Relaxed point defects in Ba3In2O5Cl2 (I4/mmm)

Each is one defect in a periodic cell, named by the atoms that it adds and removes. Nearby atoms may have rearranged, and its site needn't be the most stable one. Unless it was free, the lattice is the bulk crystal's, which may come from another functional.

Ba in place of one In atom (Ba16Cl10In9O25, charge -1), relaxed in r2SCAN:
60
Lattice="4.2547 8.5094 0 8.5094 -4.2547 0 -2.1274 -2.1274 -12.5583" pbc="T T T"
Ba 4.274 0.033 -12.521
O 8.515 -2.091 -10.576
In 2.154 -2.068 -10.504
In 6.36 -2.051 -10.512
In 2.159 2.148 -10.522
In 6.364 2.127 -10.514
Ba 10.623 2.191 -10.545
O 6.374 4.286 -10.537
O 4.192 -2.063 -10.179
O 6.344 -0.019 -10.156
O 2.15 0.097 -10.223
O 4.31 2.127 -10.247
O 6.368 -3.965 -9.867
O 0.224 -2.06 -9.904
O 2.145 4.067 -9.868
O 8.274 2.159 -9.844
Ba 4.25 0.033 -8.481
Ba 0.032 0.086 -8.456
Ba 4.309 4.255 -8.472
Ba 4.206 -4.182 -8.434
Ba 8.479 -0.012 -8.444
Cl 2.166 -2.076 -7.281
Cl 2.144 2.101 -7.264
Cl 6.325 2.131 -7.262
Cl 10.647 2.15 -7.271
Cl 6.362 -2.044 -7.248
Cl 0.005 0.017 -5.153
Cl 4.258 4.202 -5.174
Cl 8.521 4.24 -5.151
Cl 8.504 -0.051 -5.122
Cl 4.262 0.001 -5.115
Ba 6.368 -2.148 -4.058
Ba 2.124 2.127 -4.059
Ba 6.394 2.113 -4.071
Ba 10.618 2.074 -4.136
Ba 6.43 6.353 -4.121
O 4.261 6.301 -2.69
O 2.151 -0.022 -2.473
O 10.632 4.207 -2.495
O 6.346 -0.026 -2.416
O 8.524 2.065 -2.407
O 4.246 2.168 -2.406
O 6.45 4.249 -2.38
O 8.501 -2.171 -2.325
O 4.28 -2.138 -2.2
In 0.003 -0.069 -2.209
O 2.116 4.22 -2.191
In 4.236 0.034 -2.123
In 8.471 -0.039 -2.075
In 8.553 4.198 -2.096
In 4.305 4.277 -2.149
O 4.282 7.904 -0.269
Ba 6.191 -1.962 -0.058
Ba 10.62 2.04 -0.105
Ba 2.296 2.305 -0.057
O 4.415 4.272 -0.072
Ba 6.448 6.317 -0.083
O 8.236 -0.064 -0.024
O 4.251 0.199 -0.05
O 8.643 4.053 -0.034

In in place of one Ba atom (Ba14Cl10In11O25, charge +1), loosely relaxed in r2SCAN:
60
Lattice="4.2547 8.5094 0 8.5094 -4.2547 0 -2.1274 -2.1274 -12.5583" pbc="T T T"
Ba 4.25 -4.236 -12.451
O 2.138 -2.129 -12.547
Ba 4.225 -0.017 -12.483
O 2.103 6.323 -12.549
Ba 0.008 -0.034 -12.448
Ba 4.274 4.277 -12.448
Ba 8.515 0.007 -12.22
In 2.132 -2.131 -10.463
In 6.383 -2.124 -10.468
In 2.127 2.121 -10.467
In 6.376 2.13 -10.467
In 10.637 2.13 -10.444
O 6.383 -4.247 -10.255
O 0.004 -2.125 -10.245
O 4.259 -2.13 -10.218
O 8.508 -2.115 -10.177
O 2.124 -0.001 -10.217
O 6.4 0.005 -10.175
O 4.252 2.13 -10.228
O 8.505 2.121 -10.203
O 2.115 4.246 -10.2
O 6.378 4.253 -10.212
Ba 4.263 -4.265 -8.459
Ba -0.007 -0.006 -8.459
Ba 4.256 0 -8.486
Ba 4.24 4.264 -8.458
Ba 8.521 0.011 -8.404
Cl 10.644 2.139 -7.488
Cl 2.14 -2.132 -7.413
Cl 6.378 -2.121 -7.393
Cl 2.13 2.103 -7.391
Cl 6.359 2.14 -7.394
Cl 4.257 -0.005 -5.161
Cl -0.063 -0.088 -5.102
Cl 8.568 0.075 -5.098
Cl 8.595 4.194 -5.104
Cl 4.173 4.313 -5.107
Ba 6.412 -2.138 -4.112
Ba 2.102 2.13 -4.112
Ba 6.389 2.155 -4.118
Ba 6.374 6.353 -4.116
In 10.641 2.134 -3.197
O 8.654 2.153 -2.479
O 10.661 4.116 -2.459
O 2.106 4.4 -2.482
O 4.115 6.362 -2.465
O 4.346 -2.129 -2.373
O 2.127 -0.096 -2.352
O 6.386 0.096 -2.358
O 4.167 2.125 -2.364
O 8.512 -2.126 -2.322
O 6.38 4.249 -2.332
In 0.042 0.013 -2.059
In 4.257 -0.003 -2.064
In 8.474 -0.01 -2.069
In 4.266 4.215 -2.069
In 8.495 4.296 -2.067
O 8.534 0.08 -0.002
O 8.559 4.23 -0.001
O 4.19 4.269 -0.002

In in place of one Ba atom (Ba14Cl10In11O25, charge -1), loosely relaxed in r2SCAN:
60
Lattice="4.2547 8.5094 0 8.5094 -4.2547 0 -2.1274 -2.1274 -12.5583" pbc="T T T"
In 8.538 0.09 -11.919
In 6.386 -2.152 -10.54
In 2.136 -2.127 -10.511
In 2.147 2.106 -10.535
In 6.338 2.155 -10.532
In 10.677 2.172 -10.526
O 6.442 0.003 -10.256
O 8.506 2.06 -10.323
O 2.052 4.27 -10.284
O 4.264 -2.102 -10.172
O 8.521 -2.092 -10.204
O 6.38 -4.255 -10.054
O 0.013 -2.156 -10.148
O 2.111 -0.01 -10.15
O 4.245 2.144 -10.059
O 6.415 4.259 -10.144
Ba 4.261 -4.255 -8.491
Ba 0.005 -0.007 -8.479
Ba 4.257 -0.003 -8.505
Ba 4.248 4.266 -8.483
Ba 8.512 0.001 -8.446
Cl 2.139 -2.128 -7.381
Cl 6.389 -2.111 -7.386
Cl 2.113 2.133 -7.388
Cl 6.395 2.125 -7.401
Cl 10.619 2.115 -7.375
Cl -0.018 -0.034 -5.213
Cl 4.264 -0.004 -5.226
Cl 8.529 0.018 -5.198
Cl 8.551 4.227 -5.216
Cl 4.231 4.268 -5.213
Ba 6.395 -2.11 -4.097
Ba 2.124 2.1 -4.104
Ba 6.366 2.13 -4.099
Ba 6.408 6.37 -4.102
Ba 10.642 2.125 -3.951
O 8.518 -2.128 -2.475
O 6.385 4.249 -2.473
O 4.259 -2.127 -2.388
O 2.132 0.001 -2.379
O 6.386 -0.003 -2.371
O 4.26 2.123 -2.383
O 8.421 2.114 -2.408
O 2.149 4.16 -2.42
O 10.624 4.344 -2.402
O 4.351 6.399 -2.411
In -0.029 -0.006 -2.054
In 4.258 -0.002 -2.102
In 4.249 4.288 -2.053
In 8.549 0.01 -2.05
In 8.521 4.227 -2.05
Ba 6.371 -2.16 -0.088
Ba 6.422 2.109 -0.106
Ba 2.156 2.164 -0.12
Ba 6.338 6.406 -0.101
O 8.357 -0.315 -0.015
O 4.24 -0.012 -0.019
O 0.185 0.284 -0.013
O 4.54 4.063 -0.014
O 8.206 4.431 -0.014
